Relaxed structures from a DFT study of an O vacancy in amorphous In-Ga-Zn oxide (In:Ga:Zn = 2:1:3)

They can include metastable forms and reference structures, such as a clean host or a free molecule. Learned potentials proposed many of the starting structures, and made any amorphous part.

A periodic cell (Ga12In24O89Zn36, charge +2), relaxed in r2SCAN:
161
Lattice="12.5641 0 0 0 12.5641 0 0 0 12.5641" pbc="T T T"
Zn 5.323 6.709 0.031
In 9.7 1.564 0.132
Zn 12.078 5.132 0.126
O 8.628 10.171 0.19
O 2.782 2.114 0.32
O 3.894 5.01 0.337
O 0.819 6.834 0.37
O 10.238 5.768 0.529
Zn 4.262 9.721 0.547
In 0.294 8.894 0.745
O 4.002 11.88 0.725
O 0.785 0.256 0.783
O 6.694 5.539 0.822
Ga 0.929 2.116 0.913
O 5.794 2.271 0.867
Zn 2.626 6.388 0.861
O 3.976 7.824 0.947
O 11.56 2.057 1.237
O 8.698 3.182 1.18
Zn 2.012 11.455 1.155
Ga 11.638 12.461 1.434
O 11.703 10.501 1.638
In 5.312 4.169 1.693
O 9.768 0.167 1.841
O 7.154 8.253 1.772
Zn 8.849 11.064 1.929
O 6.928 11.664 1.896
Zn 6.5 0.989 2.064
Ga 10.498 6.238 2.261
O 11.388 7.892 2.362
O 12.01 5.216 2.618
Zn 6.582 9.833 2.611
Zn 11.728 3.286 2.741
O 1.557 8.741 2.686
O 4.607 9.904 2.715
Zn 4.195 11.893 2.674
O 1.149 2.653 2.825
O 2.407 6.003 2.821
In 7.151 6.565 2.928
Ga 8.41 3.283 2.993
O 5.099 6.225 3.122
In 3.749 7.833 3.076
Ga 11.006 9.571 3.104
O 2.271 11.755 3.097
In 0.612 6.909 3.213
O 7.798 1.575 3.396
O 4.16 3.47 3.437
Zn 2.257 4.161 3.401
O 6.949 4.339 3.385
O 11.889 0.218 3.489
O 9.174 5.98 3.461
O 9.242 9.866 3.461
Zn 9.996 1.062 3.567
O 5.277 0.506 3.741
O 10.101 3.05 3.845
In 1.196 0.81 4.147
In 1.606 10.074 4.342
Ga 4.561 2.007 4.539
Zn 5.285 4.786 4.473
O 11.955 10.002 4.636
O 6.79 10.474 4.592
In 7.361 12.505 4.619
Zn 4.827 10.22 4.704
O 7.123 7.777 4.778
O 3.362 8.875 4.949
Ga 8.37 9.165 5.02
O 9.424 12.521 5.064
O 0.23 7.355 5.19
Zn 11.258 11.815 5.169
O 2.904 1.591 5.287
Ga 9.503 6.184 5.311
O 1.616 4.834 5.356
O 9.814 7.957 5.568
O 1.389 11.689 5.643
O 5.834 2.599 5.747
Zn 10.839 3.15 5.746
O 0.013 2.244 5.866
O 10.936 5.152 5.981
Ga 0.125 5.737 6.013
O 4.924 5.582 6.098
Zn 11.572 8.629 6.054
Zn 1.748 2.977 6.208
O 8.006 5.562 6.196
In 7.582 3.586 6.44
O 4.443 11.11 6.415
Zn 3.11 5.498 6.551
In 6.367 6.947 6.59
Zn 3.021 0.005 6.668
O 7.252 0.069 6.711
O 8.4 9.963 6.723
O 9.357 2.59 6.856
Zn 9.353 0.527 7.028
O 11.304 12.39 7.056
In 3.638 9.228 7.172
O 1.565 9.337 7.211
In 6.505 10.72 7.205
Zn 6.063 1.372 7.362
O 5.645 8.745 7.417
O 2.73 3.85 7.626
In 0.402 11.158 7.574
Zn 12.336 1.474 7.691
O 0.29 6.292 7.799
O 3.09 7.08 7.834
O 11.514 9.448 7.818
O 1.563 0.419 7.934
O 4.372 0.823 8.034
Ga 1.34 7.758 8.138
O 6.957 2.841 8.315
In 9.442 9.388 8.409
O 6.24 6.013 8.618
O 12.039 3.774 8.763
In 11.022 5.591 8.833
In 3.796 2.541 8.934
O 9.195 0.787 9.035
Zn 1.309 4.246 8.97
O 9.04 4.886 9.082
O 10.072 7.473 9.177
In 8.972 2.812 9.335
O 3.844 10.032 9.283
O 6.366 11.314 9.287
O 7.637 8.743 9.371
Zn 6.377 4.25 9.497
In 4.119 6.164 9.482
In 8.044 6.727 9.496
Zn 4.56 12.11 9.552
O 12.12 1.277 9.665
O 0.358 11.026 9.734
Zn 11.932 9.3 9.816
Zn 1.373 0.661 9.887
O 1.173 8.323 9.891
O 9.71 10.845 9.912
Zn 8.059 12.076 9.938
O 2.069 2.58 10.048
O 4.525 4.143 10.038
In 5.73 9.249 9.992
Zn 10.898 12.447 10.006
O 2.211 5.492 10.268
In 2.145 10.244 10.502
Zn 11.945 2.967 10.641
O 2.874 12.273 10.714
O 11.72 5.907 10.822
O 5.037 7.409 10.808
O 4.959 1.304 10.868
O 7.333 3.466 11.027
Zn 0.906 6.735 10.954
O 10.047 3.025 11.19
Zn 10.366 7.219 11.436
In 2.757 3.832 11.608
O 8.38 6.869 11.567
Ga 6.465 1.975 11.721
O 11.391 8.897 11.68
O 7.698 0.547 11.751
Zn 10.265 10.539 11.869
O 5.911 9.853 12.017
O 10.829 12.404 12.046
Ga 3.666 0.707 12.114
O 0.614 3.612 12.242
In 8.45 4.763 12.373
Zn 7.701 8.483 12.527
Zn 7.013 11.377 12.478
O 2.028 9.881 12.553

A periodic cell (Ga12In24O89Zn36, charge +2), relaxed in HSE06:
161
Lattice="12.5641 0 0 0 12.5641 0 0 0 12.5641" pbc="T T T"
Zn 5.289 6.703 0.034
In 9.716 1.574 0.136
Zn 12.076 5.143 0.142
O 8.635 10.173 0.193
O 2.774 2.106 0.307
O 3.874 4.991 0.353
O 0.824 6.853 0.375
O 10.207 5.765 0.531
Zn 4.269 9.722 0.562
In 0.294 8.905 0.737
O 3.993 11.887 0.726
O 0.778 0.263 0.788
O 6.668 5.544 0.824
Ga 0.928 2.118 0.916
O 5.812 2.28 0.877
Zn 2.622 6.388 0.885
O 3.966 7.828 0.965
Zn 2.009 11.465 1.144
O 11.562 2.06 1.237
O 8.697 3.182 1.169
Ga 11.638 12.463 1.437
O 11.705 10.501 1.64
In 5.312 4.163 1.69
O 9.777 0.173 1.836
O 7.164 8.254 1.791
Zn 8.861 11.067 1.931
O 6.938 11.66 1.902
Zn 6.501 0.984 2.077
Ga 10.487 6.245 2.254
O 11.38 7.891 2.356
O 12.008 5.227 2.573
Zn 6.582 9.835 2.627
Zn 11.728 3.293 2.736
O 1.542 8.745 2.683
O 4.608 9.906 2.73
Zn 4.19 11.892 2.675
O 1.151 2.653 2.826
O 2.394 6.017 2.839
In 7.142 6.575 2.94
Ga 8.402 3.272 2.98
O 5.099 6.252 3.137
In 3.74 7.839 3.085
Ga 11.009 9.566 3.101
O 2.267 11.755 3.094
In 0.598 6.919 3.201
O 7.796 1.571 3.407
O 4.169 3.476 3.437
Zn 2.261 4.166 3.405
O 6.949 4.344 3.356
O 11.897 0.225 3.491
O 9.167 6 3.454
O 9.25 9.867 3.469
Zn 9.996 1.061 3.565
O 5.274 0.509 3.742
O 10.094 3.05 3.826
In 1.204 0.798 4.135
In 1.604 10.079 4.325
Ga 4.57 2.012 4.538
Zn 5.294 4.795 4.464
O 11.959 9.995 4.628
O 6.798 10.477 4.599
In 7.366 12.5 4.626
Zn 4.841 10.197 4.728
O 7.138 7.771 4.79
O 3.347 8.883 4.941
Ga 8.378 9.161 5.029
O 9.422 12.522 5.06
O 0.221 7.346 5.17
Zn 11.261 11.81 5.16
O 2.905 1.59 5.27
Ga 9.494 6.185 5.303
O 1.612 4.836 5.368
O 9.81 7.951 5.578
O 1.383 11.678 5.629
O 5.849 2.604 5.74
Zn 10.833 3.162 5.736
O 0.003 2.248 5.879
O 10.939 5.154 5.932
Ga 0.118 5.743 6.012
Zn 11.57 8.623 6.05
O 4.928 5.576 6.096
Zn 1.744 2.977 6.192
O 7.998 5.548 6.179
O 4.443 11.1 6.431
In 7.588 3.586 6.455
Zn 3.117 5.487 6.563
In 6.365 6.935 6.587
Zn 3.026 0.001 6.657
O 7.238 0.051 6.704
O 8.4 9.954 6.733
O 9.351 2.59 6.838
Zn 9.358 0.532 7.019
O 11.31 12.356 7.05
In 3.639 9.226 7.18
O 1.579 9.328 7.227
In 6.51 10.703 7.212
Zn 6.072 1.375 7.355
O 5.637 8.74 7.354
O 2.72 3.836 7.627
In 0.408 11.136 7.568
Zn 12.348 1.424 7.667
O 0.263 6.318 7.788
O 11.513 9.439 7.824
O 1.572 0.386 7.92
O 3.089 7.065 7.851
O 4.38 0.847 8.041
Ga 1.345 7.752 8.147
O 6.969 2.844 8.317
In 9.443 9.385 8.414
O 6.252 6.019 8.624
O 12.046 3.814 8.797
In 3.784 2.549 8.933
In 11.028 5.608 8.876
O 9.187 0.805 9.026
Zn 1.32 4.245 8.981
O 9.052 4.89 9.087
O 10.056 7.476 9.186
In 8.971 2.822 9.344
O 7.615 8.731 9.336
O 3.859 9.999 9.293
O 6.366 11.304 9.281
Zn 6.375 4.248 9.497
In 4.121 6.163 9.491
In 8.046 6.728 9.502
Zn 4.574 12.122 9.547
O 12.132 1.268 9.637
O 0.4 11.014 9.719
Zn 11.951 9.309 9.82
Zn 1.379 0.638 9.869
O 1.182 8.318 9.894
O 9.704 10.849 9.899
Zn 8.055 12.089 9.93
O 4.521 4.146 10.017
In 5.737 9.246 10.011
Zn 10.869 12.481 10.004
O 2.078 2.572 10.055
O 2.222 5.489 10.284
In 2.164 10.234 10.496
Zn 11.95 2.952 10.63
O 2.893 12.262 10.706
O 11.72 5.932 10.846
O 5.034 7.405 10.806
O 4.967 1.308 10.885
O 7.333 3.48 11.042
Zn 0.916 6.736 10.963
O 10.055 2.981 11.171
Zn 10.36 7.23 11.45
In 2.743 3.825 11.614
O 8.368 6.874 11.566
O 7.689 0.545 11.745
Ga 6.473 1.979 11.732
O 11.393 8.91 11.682
Zn 10.261 10.55 11.855
O 5.911 9.851 12.02
O 10.822 12.415 12.04
Ga 3.666 0.705 12.105
O 0.614 3.614 12.25
In 8.413 4.782 12.399
O 2.017 9.888 12.541
Zn 7.02 11.374 12.493
Zn 7.708 8.487 12.551

A periodic cell (Ga12In24O89Zn36, charge +2), relaxed in r2SCAN:
161
Lattice="12.5641 0 0 0 12.5641 0 0 0 12.5641" pbc="T T T"
Zn 5.274 6.754 0.03
In 9.734 1.563 0.104
O 8.63 10.191 0.19
O 2.774 2.103 0.294
O 3.863 5.007 0.317
O 0.853 6.915 0.405
Zn 4.242 9.758 0.536
O 10.194 5.631 0.579
In 0.326 8.901 0.701
O 4.002 11.912 0.718
O 0.681 0.347 0.826
O 5.776 2.289 0.844
O 6.601 5.58 0.843
Zn 2.612 6.391 0.846
Ga 0.893 2.193 0.872
O 3.959 7.86 0.947
O 11.506 2.516 1.104
O 8.639 3.155 1.133
Zn 1.996 11.571 1.093
Ga 11.619 12.31 1.434
O 11.687 10.435 1.627
In 5.248 4.171 1.7
O 9.818 0.216 1.815
O 7.143 8.263 1.768
Zn 8.852 11.109 1.917
O 6.94 11.686 1.873
Zn 6.482 1.007 2.047
Ga 10.545 6.163 2.281
O 11.366 7.853 2.318
Zn 6.578 9.857 2.586
O 1.574 8.764 2.668
O 4.605 9.931 2.709
Zn 4.177 11.909 2.672
O 1.141 2.67 2.8
Zn 11.76 3.342 2.841
O 2.417 6.015 2.816
In 7.135 6.583 2.942
Ga 8.399 3.279 2.965
O 11.964 5.252 3.007
O 2.248 11.789 3.05
O 5.09 6.24 3.148
In 3.741 7.844 3.068
Ga 10.97 9.492 3.091
In 0.624 6.944 3.18
O 6.925 4.325 3.336
O 11.883 0.222 3.437
O 7.809 1.562 3.361
Zn 2.24 4.184 3.408
O 9.145 5.961 3.43
O 9.226 9.885 3.432
O 4.146 3.478 3.458
Zn 10.007 1.084 3.57
O 5.28 0.514 3.727
O 10.075 3.056 3.858
In 1.188 0.817 4.121
In 1.603 10.085 4.292
Ga 4.57 2.009 4.544
Zn 5.31 4.786 4.476
O 11.943 9.981 4.59
O 6.798 10.484 4.582
In 7.361 12.519 4.611
Zn 4.838 10.212 4.691
O 7.112 7.785 4.786
O 3.363 8.883 4.944
Ga 8.371 9.163 4.995
O 9.429 12.518 5.038
Zn 11.25 11.777 5.117
O 0.287 7.382 5.189
O 2.912 1.568 5.273
O 1.641 4.828 5.349
Ga 9.518 6.17 5.272
O 9.837 7.952 5.471
O 1.379 11.659 5.609
O 5.875 2.566 5.738
O 0.037 2.227 5.789
Zn 10.856 3.168 5.76
O 10.941 5.171 6.03
Ga 0.14 5.749 5.965
Zn 11.585 8.609 6.029
O 4.977 5.544 6.126
Zn 1.769 2.973 6.18
O 8.021 5.554 6.169
O 4.461 11.092 6.406
In 7.603 3.584 6.459
Zn 3.144 5.498 6.519
In 6.396 6.941 6.608
Zn 3.043 12.533 6.627
O 7.289 0.05 6.71
O 8.406 9.923 6.713
O 9.381 2.578 6.86
Zn 9.381 0.514 7.016
O 11.314 12.343 7.001
In 3.648 9.207 7.16
In 6.52 10.705 7.187
O 1.586 9.295 7.292
Zn 6.095 1.347 7.362
O 5.66 8.735 7.437
Zn 12.383 1.395 7.583
O 2.793 3.832 7.577
In 0.398 11.094 7.562
O 0.344 6.237 7.782
O 3.13 7.054 7.828
O 11.509 9.417 7.788
O 1.591 0.329 7.882
O 4.394 0.803 8.013
Ga 1.381 7.695 8.198
O 6.974 2.821 8.324
In 9.454 9.367 8.401
O 12.1 3.721 8.631
O 6.291 6.021 8.641
In 11.048 5.544 8.775
In 3.862 2.547 8.895
Zn 1.356 4.283 8.875
O 9.233 0.783 9.038
O 9.062 4.858 9.038
O 10.119 7.445 9.133
In 9.026 2.802 9.333
O 3.852 10.011 9.276
O 6.38 11.304 9.271
O 7.672 8.726 9.403
O 12.18 1.144 9.543
Zn 6.423 4.254 9.491
In 4.136 6.156 9.487
In 8.112 6.715 9.512
Zn 4.56 12.078 9.523
O 0.336 10.928 9.727
Zn 1.46 0.623 9.811
Zn 11.937 9.167 9.794
O 9.696 10.835 9.895
Zn 8.068 12.081 9.914
O 2.109 2.546 9.965
O 4.564 4.141 10.032
O 1.154 8.199 9.96
In 5.749 9.241 9.977
Zn 10.943 12.373 9.994
O 2.209 5.473 10.231
Zn 12.143 2.83 10.424
In 2.138 10.185 10.474
O 2.901 12.241 10.704
O 4.99 1.314 10.844
O 11.631 5.735 10.822
O 5.029 7.421 10.802
O 7.4 3.466 11.023
O 10.239 2.981 11.145
Zn 0.81 6.548 11.069
Zn 10.425 7.108 11.544
In 2.768 3.811 11.554
O 8.405 6.864 11.597
O 7.726 0.563 11.739
Ga 6.489 1.985 11.716
O 11.363 8.84 11.672
Zn 10.253 10.485 11.821
O 5.908 9.867 12.006
O 10.845 12.367 12.043
Ga 3.694 0.723 12.081
O 0.662 3.544 12.061
Zn 11.449 4.316 12.397
In 8.298 4.823 12.453
Zn 7.703 8.502 12.527
O 2.023 9.965 12.544
Zn 7.016 11.389 12.455

A periodic cell (Ga12In24O89Zn36, charge +2), relaxed in HSE06:
161
Lattice="12.5641 0 0 0 12.5641 0 0 0 12.5641" pbc="T T T"
Zn 5.247 6.745 0.034
In 9.75 1.57 0.113
O 8.637 10.189 0.191
O 2.764 2.095 0.278
O 3.843 4.987 0.331
O 0.865 6.94 0.401
O 10.17 5.623 0.583
Zn 4.246 9.758 0.551
In 0.329 8.909 0.698
O 3.991 11.92 0.721
O 0.671 0.349 0.829
O 6.586 5.576 0.837
Ga 0.887 2.193 0.872
O 5.793 2.293 0.855
Zn 2.609 6.391 0.871
O 3.954 7.862 0.965
O 11.507 2.516 1.101
O 8.638 3.149 1.123
Zn 1.993 11.578 1.088
Ga 11.622 12.309 1.447
O 11.689 10.435 1.629
In 5.254 4.165 1.691
O 9.828 0.217 1.813
O 7.153 8.26 1.782
Zn 8.863 11.106 1.919
O 6.951 11.679 1.881
Zn 6.483 0.999 2.061
Ga 10.54 6.168 2.275
O 11.364 7.853 2.317
Zn 6.578 9.854 2.601
O 1.561 8.767 2.673
O 4.607 9.932 2.724
Zn 4.17 11.907 2.674
O 1.144 2.667 2.797
Zn 11.761 3.351 2.831
O 2.408 6.031 2.834
Ga 8.393 3.265 2.952
O 11.97 5.262 2.969
In 7.135 6.591 2.951
In 3.736 7.847 3.078
Ga 10.976 9.487 3.092
O 2.243 11.79 3.051
O 5.096 6.263 3.154
In 0.614 6.953 3.183
O 6.931 4.33 3.311
O 11.889 0.225 3.442
O 7.807 1.555 3.375
Zn 2.244 4.189 3.406
O 9.144 5.986 3.428
O 9.235 9.882 3.441
O 4.156 3.482 3.451
Zn 10.004 1.081 3.571
O 5.277 0.515 3.73
O 10.071 3.053 3.837
In 1.192 0.81 4.113
In 1.604 10.089 4.283
Ga 4.578 2.015 4.539
Zn 5.318 4.794 4.462
O 11.946 9.975 4.586
O 6.807 10.483 4.588
In 7.366 12.509 4.617
Zn 4.852 10.189 4.714
O 7.129 7.776 4.797
O 3.353 8.888 4.938
Ga 8.379 9.159 5.007
O 9.427 12.514 5.035
Zn 11.252 11.771 5.114
O 0.277 7.375 5.181
O 2.914 1.571 5.256
Ga 9.508 6.173 5.269
O 1.633 4.833 5.356
O 9.832 7.948 5.492
O 1.374 11.652 5.597
O 5.884 2.58 5.729
Zn 10.851 3.178 5.747
O 0.03 2.225 5.796
O 10.942 5.171 5.991
Ga 0.134 5.754 5.971
Zn 11.582 8.608 6.032
O 4.973 5.549 6.112
Zn 1.764 2.976 6.161
O 8.013 5.54 6.156
O 4.462 11.082 6.422
In 7.613 3.581 6.467
Zn 3.147 5.492 6.53
In 6.391 6.927 6.603
Zn 3.049 12.532 6.616
O 7.272 0.036 6.702
O 8.406 9.919 6.725
O 9.376 2.574 6.836
Zn 9.383 0.521 7.008
O 11.318 12.312 7
In 3.652 9.204 7.167
In 6.524 10.691 7.196
O 1.601 9.289 7.299
Zn 6.1 1.356 7.351
O 5.655 8.729 7.38
Zn 12.394 1.352 7.561
O 2.774 3.825 7.577
In 0.408 11.079 7.558
O 0.324 6.259 7.779
O 3.129 7.043 7.846
O 11.513 9.412 7.803
O 1.6 0.307 7.87
O 4.4 0.829 8.02
Ga 1.384 7.695 8.203
O 6.988 2.826 8.32
In 9.454 9.36 8.406
O 6.299 6.022 8.641
O 12.1 3.76 8.657
In 11.047 5.557 8.809
In 3.832 2.553 8.889
Zn 1.358 4.296 8.884
O 9.222 0.806 9.036
O 9.069 4.857 9.05
O 10.09 7.437 9.122
O 3.869 9.979 9.286
O 6.381 11.295 9.265
In 9.018 2.815 9.351
O 7.652 8.716 9.379
O 12.184 1.138 9.521
Zn 6.412 4.246 9.485
In 4.134 6.156 9.496
In 8.105 6.714 9.514
Zn 4.578 12.095 9.523
O 0.392 10.93 9.712
Zn 1.458 0.595 9.798
Zn 11.964 9.199 9.804
O 9.693 10.838 9.88
Zn 8.064 12.092 9.91
O 2.106 2.538 9.973
O 4.551 4.139 10.006
O 1.164 8.202 9.958
In 5.755 9.237 9.998
Zn 10.903 12.417 9.99
O 2.216 5.472 10.247
Zn 12.148 2.817 10.411
In 2.165 10.177 10.474
O 2.919 12.233 10.696
O 11.63 5.757 10.838
O 5.034 7.41 10.8
O 4.999 1.313 10.862
O 7.395 3.472 11.032
O 10.245 2.963 11.141
Zn 0.816 6.56 11.072
Zn 10.419 7.12 11.547
In 2.752 3.804 11.557
O 8.402 6.861 11.594
O 7.721 0.558 11.736
Ga 6.495 1.984 11.727
O 11.367 8.854 11.671
Zn 10.249 10.498 11.809
O 5.901 9.87 12.008
O 10.834 12.381 12.036
Ga 3.693 0.722 12.074
O 0.656 3.539 12.062
Zn 11.436 4.317 12.385
In 8.28 4.827 12.465
O 2.014 9.971 12.535
Zn 7.021 11.382 12.471
Zn 7.723 8.496 12.551

A periodic cell (Ga12In24O89Zn36, charge +2), relaxed in r2SCAN:
161
Lattice="12.5641 0 0 0 12.5641 0 0 0 12.5641" pbc="T T T"
In 9.716 1.577 0.115
O 3.788 5.011 0.249
O 8.619 10.203 0.199
O 2.764 2.121 0.292
Zn 5.55 7.009 0.259
O 0.868 6.936 0.422
O 10.205 5.62 0.591
Zn 4.161 9.792 0.551
In 0.316 8.915 0.708
O 0.672 0.353 0.827
Zn 2.652 6.447 0.804
O 3.957 11.951 0.773
Ga 0.885 2.197 0.866
O 5.771 2.315 0.86
O 6.669 5.477 0.984
O 3.98 7.879 1.003
O 11.502 2.519 1.108
Zn 1.975 11.58 1.125
O 8.622 3.162 1.207
Ga 11.61 12.323 1.435
In 5.092 4.191 1.601
O 6.97 8.158 1.636
O 11.667 10.447 1.622
O 9.812 0.231 1.825
Zn 8.844 11.137 1.936
O 6.937 11.685 1.885
Zn 6.462 1.016 2.059
Ga 10.582 6.166 2.282
O 11.392 7.863 2.3
Zn 6.553 9.825 2.511
O 1.588 8.774 2.674
O 4.601 9.919 2.738
Zn 4.157 11.887 2.716
O 1.154 2.672 2.798
Zn 11.782 3.339 2.847
O 2.454 6.018 2.801
Ga 8.43 3.265 3.041
O 12.003 5.253 2.998
In 7.181 6.547 3.004
O 5.135 6.136 3.091
In 3.77 7.8 3.111
Ga 10.965 9.489 3.089
O 2.23 11.775 3.079
In 0.654 6.95 3.161
O 11.883 0.219 3.442
O 7.789 1.556 3.38
O 4.166 3.453 3.411
Zn 2.233 4.196 3.407
O 9.195 9.825 3.375
O 9.203 6.066 3.461
Zn 10.025 1.074 3.591
O 5.276 0.5 3.733
O 10.129 3.033 3.87
O 7.233 4.33 3.973
In 1.179 0.808 4.135
In 1.613 10.062 4.317
Ga 4.541 1.984 4.535
Zn 5.29 4.732 4.478
O 6.813 10.456 4.536
O 11.937 9.992 4.578
In 7.353 12.488 4.598
Zn 4.866 10.172 4.714
O 7.113 7.784 4.772
O 3.385 8.842 4.968
Ga 8.357 9.186 4.998
O 9.423 12.482 5.028
Zn 11.258 11.773 5.133
O 0.301 7.412 5.17
O 2.886 1.563 5.267
O 1.672 4.865 5.343
Ga 9.525 6.237 5.329
O 9.846 8.021 5.492
O 1.379 11.638 5.631
O 0.042 2.243 5.79
O 5.748 2.615 5.761
Zn 10.872 3.206 5.775
O 10.969 5.214 6.035
Ga 0.171 5.785 5.96
Zn 11.608 8.634 6.036
O 4.982 5.624 6.073
Zn 1.767 3.005 6.155
In 7.584 3.667 6.203
O 8.129 5.679 6.402
O 4.461 11.087 6.407
Zn 3.183 5.528 6.58
In 6.417 6.963 6.644
Zn 3.056 12.532 6.644
O 7.265 0.083 6.689
O 8.379 9.945 6.724
O 9.336 2.626 6.786
Zn 9.367 0.558 6.984
O 11.313 12.362 7.003
In 3.669 9.202 7.197
In 6.508 10.75 7.225
Zn 6.118 1.432 7.348
O 1.603 9.288 7.321
O 5.69 8.764 7.445
Zn 12.396 1.4 7.577
O 2.776 3.853 7.56
In 0.403 11.099 7.575
O 0.376 6.253 7.785
O 11.505 9.444 7.791
O 1.6 0.333 7.891
O 3.181 7.065 7.917
O 4.428 0.812 8.022
O 7.016 2.945 8.193
Ga 1.425 7.693 8.245
In 9.449 9.398 8.405
O 12.081 3.746 8.621
O 6.259 6.073 8.692
In 3.846 2.566 8.85
In 11.057 5.584 8.77
Zn 1.343 4.312 8.861
O 9.216 0.828 9.007
In 8.996 2.853 9.244
O 9.101 4.909 9.158
O 10.139 7.488 9.173
O 3.866 10 9.302
O 6.393 11.331 9.295
Zn 6.406 4.263 9.437
O 12.174 1.161 9.536
In 8.106 6.738 9.52
O 7.694 8.756 9.471
In 4.181 6.201 9.636
Zn 4.586 12.118 9.568
O 0.332 10.935 9.739
Zn 1.453 0.638 9.819
Zn 11.934 9.168 9.796
O 2.097 2.553 9.924
O 9.688 10.875 9.898
Zn 8.073 12.131 9.925
O 4.557 4.129 10.019
O 1.154 8.214 9.993
In 5.766 9.269 10.044
Zn 10.934 12.4 9.984
O 2.21 5.495 10.227
Zn 12.076 2.85 10.404
In 2.142 10.206 10.481
O 2.893 12.255 10.716
O 11.658 5.732 10.822
O 4.991 1.293 10.874
O 5.163 7.428 10.943
O 7.362 3.474 11.009
Zn 0.822 6.555 11.092
O 10.183 3.002 11.157
In 2.727 3.797 11.514
Zn 10.453 7.094 11.521
O 8.427 6.825 11.618
Ga 6.478 1.999 11.724
O 11.345 8.853 11.682
O 7.73 0.584 11.764
Zn 10.255 10.513 11.818
O 0.636 3.522 12.033
O 5.765 10.024 12.006
O 10.835 12.387 12.045
Ga 3.681 0.726 12.104
Zn 11.448 4.311 12.404
In 8.322 4.771 12.444
Zn 6.981 11.414 12.462
Zn 7.941 8.455 12.562
O 2.024 9.976 12.558

A periodic cell (Ga12In24O89Zn36, charge +2), relaxed in HSE06:
161
Lattice="12.5641 0 0 0 12.5641 0 0 0 12.5641" pbc="T T T"
Zn 7.965 8.447 0.035
In 9.73 1.584 0.12
O 8.626 10.2 0.2
O 2.751 2.11 0.273
O 3.754 4.979 0.271
Zn 5.542 7.016 0.278
O 0.883 6.964 0.415
O 10.18 5.611 0.593
Zn 4.152 9.797 0.568
In 0.32 8.925 0.704
O 0.66 0.356 0.829
Zn 2.653 6.446 0.827
O 3.943 11.96 0.782
Ga 0.878 2.197 0.863
O 5.787 2.319 0.874
O 6.652 5.471 0.994
O 3.976 7.883 1.025
O 11.501 2.52 1.103
Zn 1.97 11.59 1.124
O 8.621 3.156 1.202
Ga 11.611 12.321 1.443
In 5.087 4.18 1.59
O 6.97 8.153 1.646
O 11.67 10.447 1.622
O 9.823 0.232 1.82
Zn 8.855 11.137 1.938
O 6.947 11.677 1.892
Zn 6.464 1.009 2.075
Ga 10.575 6.17 2.273
O 11.385 7.864 2.294
Zn 6.551 9.824 2.53
O 1.567 8.781 2.677
Zn 4.152 11.883 2.723
O 1.155 2.671 2.793
Zn 11.784 3.349 2.835
O 2.443 6.039 2.82
O 4.603 9.921 2.759
Ga 8.43 3.249 3.037
O 12.007 5.265 2.961
In 7.178 6.554 3.014
O 5.139 6.159 3.1
In 3.764 7.802 3.122
Ga 10.97 9.485 3.087
O 2.224 11.778 3.082
In 0.641 6.962 3.164
O 11.891 0.219 3.447
O 7.795 1.542 3.392
O 4.175 3.462 3.405
Zn 2.234 4.205 3.402
O 9.205 9.825 3.382
O 9.198 6.087 3.452
Zn 10.025 1.066 3.592
O 5.274 0.503 3.735
O 10.131 3.025 3.852
O 7.248 4.323 3.966
In 1.183 0.802 4.129
In 1.612 10.066 4.309
Ga 4.547 1.992 4.528
Zn 5.309 4.737 4.465
O 6.823 10.457 4.544
O 11.938 9.984 4.575
In 7.358 12.481 4.609
Zn 4.883 10.142 4.743
O 7.13 7.779 4.775
O 3.372 8.844 4.961
Ga 8.365 9.184 5.009
O 9.421 12.478 5.029
Zn 11.26 11.765 5.131
O 2.886 1.567 5.25
O 0.289 7.406 5.164
O 1.661 4.87 5.346
Ga 9.517 6.239 5.32
O 9.841 8.017 5.508
O 1.373 11.629 5.621
O 5.76 2.618 5.749
O 0.035 2.24 5.798
Zn 10.865 3.214 5.763
O 10.968 5.213 5.993
Ga 0.162 5.789 5.964
Zn 11.603 8.635 6.039
Zn 1.76 3.009 6.134
O 4.982 5.615 6.067
In 7.591 3.664 6.204
O 8.118 5.668 6.382
O 4.461 11.079 6.424
Zn 3.186 5.524 6.584
In 6.414 6.946 6.634
Zn 3.066 12.529 6.636
O 7.25 0.064 6.687
O 8.385 9.942 6.737
O 9.329 2.622 6.765
Zn 9.369 0.562 6.977
O 11.319 12.33 7.004
In 3.672 9.196 7.206
In 6.514 10.731 7.236
Zn 6.127 1.438 7.338
O 1.616 9.28 7.322
O 5.685 8.757 7.353
Zn 12.41 1.356 7.555
O 2.75 3.853 7.556
In 0.417 11.084 7.57
O 0.354 6.274 7.782
O 11.509 9.437 7.809
O 1.612 0.314 7.876
O 3.179 7.051 7.931
O 4.436 0.848 8.032
O 7.031 2.949 8.189
Ga 1.427 7.691 8.246
In 9.449 9.389 8.412
O 12.078 3.783 8.645
O 6.263 6.076 8.695
In 3.815 2.584 8.835
In 11.052 5.596 8.804
Zn 1.339 4.332 8.867
O 9.206 0.848 9.005
O 9.101 4.911 9.161
O 10.105 7.48 9.17
In 8.992 2.866 9.252
O 3.884 9.936 9.308
O 6.392 11.325 9.291
Zn 6.399 4.256 9.432
O 7.662 8.748 9.432
O 12.182 1.151 9.514
In 8.093 6.738 9.528
In 4.183 6.201 9.645
Zn 4.624 12.165 9.583
O 0.401 10.939 9.722
Zn 1.459 0.607 9.803
Zn 11.968 9.206 9.807
O 2.096 2.543 9.929
O 9.684 10.877 9.884
Zn 8.069 12.139 9.921
O 4.547 4.131 9.993
O 1.164 8.217 9.989
Zn 10.89 12.447 9.979
In 5.768 9.267 10.076
O 2.219 5.493 10.241
Zn 12.087 2.833 10.39
In 2.18 10.195 10.48
O 2.924 12.243 10.703
O 11.658 5.754 10.835
O 5.007 1.288 10.902
O 5.169 7.416 10.95
O 7.357 3.487 11.025
O 10.191 2.98 11.145
Zn 0.828 6.568 11.093
In 2.707 3.789 11.514
Zn 10.448 7.111 11.511
O 8.423 6.828 11.62
Ga 6.49 2.001 11.741
O 11.351 8.869 11.678
O 7.73 0.582 11.763
Zn 10.251 10.527 11.807
O 0.628 3.516 12.03
O 5.746 10.042 12.009
O 10.824 12.401 12.036
Ga 3.681 0.722 12.1
Zn 11.43 4.309 12.386
In 8.301 4.779 12.465
O 2.02 9.984 12.549
Zn 6.987 11.409 12.479
